Relaxed surfaces of La7LiITa7O32 (P1)

Miller indices refer to the conventional cell with roughly a = 9.5 Å, b = 11.2 Å, c = 9.6 Å, alpha = 54.4°, beta = 77.7°, gamma = 53.9°. A slab's termination, or an adsorbate's site, needn't be the most stable one. Unless it was free, the lattice is the bulk crystal's, which may come from another functional.

A (100) slab (2 I, 14 La, 2 Li, 64 O and 14 Ta atoms), relaxed in r2SCAN with the first 40 atoms held:
96
Lattice="9.5654 0 0 -2.9767 9.098 0 0 0 29.2615" pbc="T T F"
Ta 6.656 0.456 12.249
Ta 0.392 4.99 12.219
O -0.918 6.548 12.235
O 5.435 2.047 12.299
Ta 3.608 2.81 12.325
O 1.767 3.572 12.32
O 5 8.083 12.296
Ta 6.889 7.469 12.396
La 0.497 8.334 13.417
La 6.829 3.825 13.468
O 1.372 6.058 13.53
O 6.201 6.078 13.532
O 7.712 1.448 13.561
O 2.977 1.573 13.593
La 0.501 1.745 13.642
La 3.792 6.347 13.714
O 4.25 3.959 13.848
O -0.376 4.089 13.923
O -2.106 8.422 13.929
O 2.852 8.689 13.901
Li 6.72 7.088 15.333
O 0.251 7.618 15.629
O 1.424 2.705 15.729
O 6.38 3.001 15.66
O 4.745 7.315 15.699
La 0.454 5.26 15.832
La 6.78 0.563 15.873
La 3.854 3.121 16.026
O 2.882 5.396 16.009
O 9.154 0.983 16.133
O 7.611 5.416 16.066
O 4.416 0.888 16.166
Ta 6.951 4.119 17.22
Ta 0.672 8.598 17.228
O 1.892 0.486 17.293
I 0.659 1.925 17.286
O -0.58 3.389 17.274
O 5.157 4.82 17.308
Ta 3.926 6.485 17.264
O 2.578 7.904 17.282
O 7.854 1.751 8.138
O 2.535 1.815 8.237
O 1.184 6.391 8.2
O 5.899 6.036 8.261
O -0.735 4.289 8.569
O -2.195 8.664 8.558
O 2.686 8.816 8.589
La 1.613 4.069 8.657
O 3.991 4.151 8.742
La 5.02 8.668 8.79
Li 4.325 2.189 8.954
La -1.247 6.494 8.991
Ta 1.811 0.803 9.622
Ta 8.097 2.839 9.603
Ta 1.882 7.525 9.591
O 6.309 3.739 9.735
I 5.108 5.219 9.724
O 3.825 6.648 9.731
O 0.447 2.221 9.822
O 0.123 8.313 9.789
O 1.204 5.66 10.616
O 7.538 1.16 10.665
O 3.215 1.831 10.731
O 6.402 6.29 10.675
O -1.02 3.875 11.399
O 4.41 4.636 11.371
O 2.331 8.348 11.399
O -2.034 9.051 11.356
O 6.346 2.408 18.221
O 1.948 2.951 18.192
O 0.099 6.985 18.264
O 5.064 7.38 18.583
O 2.913 5.665 18.783
O 4.135 0.47 18.92
O -0.077 1.302 18.878
O 7.411 5.045 18.885
O 4.132 3.242 19.773
O 6.932 0.391 19.889
Ta 5.475 1.761 19.894
O 0.517 4.779 19.86
Ta -0.795 6.266 19.929
O -2.099 7.774 19.871
Ta 2.396 4.144 20.014
Ta 5.694 8.592 20.117
La 2.523 7.545 20.445
La 5.623 5.147 20.579
La 2.364 0.555 20.696
La -0.777 2.97 20.788
O 6.456 2.947 21.026
O 0.282 7.389 21.027
O 1.656 2.754 21.094
O 4.651 0.758 21.324
O -1.678 5.321 21.349
O 3.044 5.28 21.321
O 4.956 7.357 21.276
O -0.178 0.721 21.36
